Relaxed surfaces of BaBi2O5 (Cmcm)

Miller indices refer to the conventional cell with roughly a = 4.3 Å, b = 12.0 Å, c = 11.3 Å. A slab's termination, or an adsorbate's site, needn't be the most stable one. Unless it was free, the lattice is the bulk crystal's, which may come from another functional.

A (001) slab (4 Ba, 8 Bi and 20 O atoms), relaxed in r2SCAN with the first 8 atoms held:
32
Lattice="6.263 0 0 -2.9504 8.0752 0 0 0 26.984" pbc="T T F"
O -0.209 2.212 11.937
O -1.684 6.249 11.937
Ba 1.056 0.386 13.492
O 3.611 1.319 13.492
Ba -0.419 4.424 13.492
O 2.136 5.357 13.492
O -0.209 2.212 15.047
O -1.684 6.249 15.047
Ba 3.728 3.68 8.167
O 1.422 2.983 8.268
O 5.137 2.056 9.414
O 3.463 5.781 9.536
Bi 0.793 2.603 10.133
Bi -0.757 6.648 10.099
O 1.813 0.765 10.541
O 0.482 4.695 10.708
O 2.776 3.372 10.963
O 1.304 7.239 11.184
Bi 4.066 1.431 11.306
Bi 2.484 5.498 11.388
Bi 3.959 1.461 15.596
Bi 2.591 5.469 15.678
O 2.78 3.201 15.8
O 1.301 7.41 16.021
O 1.957 0.657 16.276
O 0.338 4.803 16.443
Bi 0.718 2.61 16.885
Bi -0.682 6.64 16.851
O 4.939 1.743 17.448
O 3.662 6.094 17.57
O -0.053 7.021 18.716
Ba 2.252 7.718 18.817

A (001) slab (2 Ba, 4 Bi and 10 O atoms), relaxed in r2SCAN with the first 7 atoms held:
16
Lattice="4.2986 0 0 2.1493 5.8827 0 0 0 25.429" pbc="T T F"
O 4.299 5.32 10.382
O 2.149 2.038 11.937
Ba 2.149 4.758 11.937
O 4.299 5.32 13.492
Bi 2.149 1.613 14.097
O 4.299 2.091 14.617
O 2.149 3.791 14.849
O 2.149 0.611 8.046
Bi 4.299 4.305 8.552
O 2.149 3.693 9.259
Bi 2.149 1.602 9.827
O 4.299 2.077 9.802
Bi 4.299 4.19 15.286
O 2.149 0.276 16.161
Ba 4.299 1.024 17.203
O 4.299 3.486 17.182

A (112) slab (8 Ba, 16 Bi and 40 O atoms), relaxed in r2SCAN with the first 26 atoms held:
64
Lattice="6.263 0 0 2.9504 13.7946 0 0 0 27.8657" pbc="T T F"
O 3.522 4.629 11.413
Bi 4.01 12.228 11.475
O 6.054 11.3 11.726
Ba 2.256 2.299 11.983
Bi 2.535 6.362 12.22
Bi 5.565 4.683 12.373
Ba 5.844 8.745 12.609
O 4.997 13.539 12.866
Bi 7.041 12.611 13.117
O 4.579 6.415 13.179
O 2.823 11.564 13.283
O 1.348 4.854 13.419
O 2.136 8.198 13.366
O 5.277 3.826 14.447
O 4.489 0.482 14.5
O 6.752 10.911 14.583
O 2.047 2.266 14.687
Bi 2.535 9.864 14.749
O 4.579 8.937 15
Ba 3.732 13.73 15.257
Bi 1.06 3.998 15.493
Bi 4.09 2.319 15.646
Ba 4.369 6.381 15.882
O 3.522 11.175 16.14
Bi 5.565 10.247 16.391
O 3.104 4.052 16.453
Bi 2.387 0.765 8.249
O 1.881 8.655 8.155
O 5.188 6.884 8.318
O 0.472 1.872 8.36
O 1.577 5.477 8.421
O 7.394 13.499 8.58
Ba 3.868 4.72 8.774
Bi 4.056 8.66 8.935
Bi 7.12 7.172 9.157
O 3.525 2.093 9.425
Ba 7.356 11.002 9.403
Bi 5.49 1.05 9.758
O 6.052 8.785 10.042
O 4.42 13.719 9.965
O 3.582 10.713 10.184
O 3.02 7.42 10.327
O 5.869 2.368 11.25
O 6.88 6.345 11.172
O 8.352 13.184 11.224
O 7.019 6.313 16.616
O 7.486 9.291 16.642
O 6.009 2.336 16.694
O 3.605 1.261 17.538
O 5.994 11.762 17.682
O 3.524 13.69 17.824
O 5.156 8.756 17.901
Bi 7.398 7.63 18.108
O 3.101 6.588 18.441
Ba 8.483 11.473 18.462
Bi 5.768 1.509 18.708
Bi 2.569 0.021 18.931
Ba 2.758 3.961 19.092
O 2.182 8.977 19.286
O 5.049 3.204 19.444
O 1.437 1.797 19.548
O 6.153 6.808 19.506
Bi 4.238 7.916 19.616
O 4.745 0.025 19.71

A (010) slab (4 Ba, 8 Bi and 20 O atoms), relaxed in r2SCAN with the first 16 atoms held:
32
Lattice="4.2986 0 0 0 11.184 0 0 0 26.4402" pbc="T T F"
O 0 5.708 11.129
O 0 11.068 11.129
O 2.149 8.388 11.182
Bi 2.149 6.228 11.607
Bi 2.149 10.548 11.607
Ba 0 2.796 12.096
O 2.149 1.241 12.657
O 2.149 4.351 12.657
O 2.149 6.833 13.783
O 2.149 9.943 13.783
Ba 0 8.388 14.345
Bi 2.149 0.636 14.833
Bi 2.149 4.956 14.833
O 0 0.116 15.311
O 2.149 2.796 15.258
O 0 5.476 15.311
O 0 6.787 8.025
O 0 9.989 8.025
Ba 2.149 8.388 8.347
Bi 0 0.565 9.027
Bi 0 5.027 9.027
O 0 2.796 9.211
O 2.149 0.199 9.54
O 2.149 5.393 9.54
O 2.149 5.791 16.9
O 2.149 10.985 16.9
O 0 8.388 17.229
Bi 0 6.157 17.414
Bi 0 10.619 17.414
Ba 2.149 2.796 18.093
O 0 1.195 18.416
O 0 4.397 18.416

A (041) slab (8 Ba, 16 Bi and 40 O atoms), relaxed in r2SCAN with the first 24 atoms held:
64
Lattice="4.2986 0 0 2.1493 23.1287 0 0 0 26.9568" pbc="T T F"
Bi 2.149 1.967 11.339
O 2.149 9.744 11.544
O 4.299 22.899 11.478
Ba 4.299 11.391 11.692
O 2.149 4.05 11.878
O 4.299 14.453 11.886
O 2.149 20.293 12.108
Bi 4.299 20.918 12.438
Bi 2.149 8.196 13.037
O 4.299 8.821 13.368
O 2.149 1.935 13.598
O 2.149 14.661 13.589
Ba 2.149 17.723 13.784
O 4.299 19.37 13.932
O 2.149 6.215 13.998
Bi 2.149 4.018 14.136
Bi 4.299 14.28 14.184
O 4.299 12.082 14.322
O 4.299 22.056 14.389
Ba 4.299 0.574 14.537
O 4.299 3.636 14.731
O 4.299 16.362 14.723
O 2.149 9.477 14.953
Bi 4.299 10.102 15.283
O 4.299 0.816 7.643
O 4.299 4.492 8.426
O 4.299 13.059 8.407
O 2.149 18.054 8.55
Bi 4.299 2.555 8.564
Bi 2.149 12.802 8.643
Ba 4.299 22.512 8.603
O 2.149 2.223 9.032
O 2.149 21.166 9.032
O 2.149 10.759 9.082
Ba 4.299 16.597 9.109
O 2.149 14.985 9.327
O 4.299 8.305 9.523
Bi 2.149 8.739 9.634
Bi 2.149 19.433 10.022
O 4.299 19.351 10.542
O 4.299 2.267 10.683
Ba 4.299 5.607 10.79
O 2.149 12.792 10.884
O 2.149 7.065 11.22
Bi 2.149 14.791 11.411
O 2.149 16.83 11.384
Bi 4.299 20.459 15.807
O 2.149 20.919 16.113
O 2.149 3.923 16.296
O 4.299 14.263 16.419
Ba 2.149 6.9 16.666
O 4.299 18.63 16.652
O 4.299 8.699 16.916
Bi 4.299 16.427 16.865
O 4.299 0.793 17
Bi 4.299 3.668 17.007
O 4.299 11.398 17.103
O 2.149 16.233 17.18
Ba 2.149 12.957 17.322
O 4.299 5.663 17.374
O 4.299 21.687 17.505
Bi 2.149 22.2 17.991
Bi 4.299 10.01 18.677
O 2.149 10.736 18.828
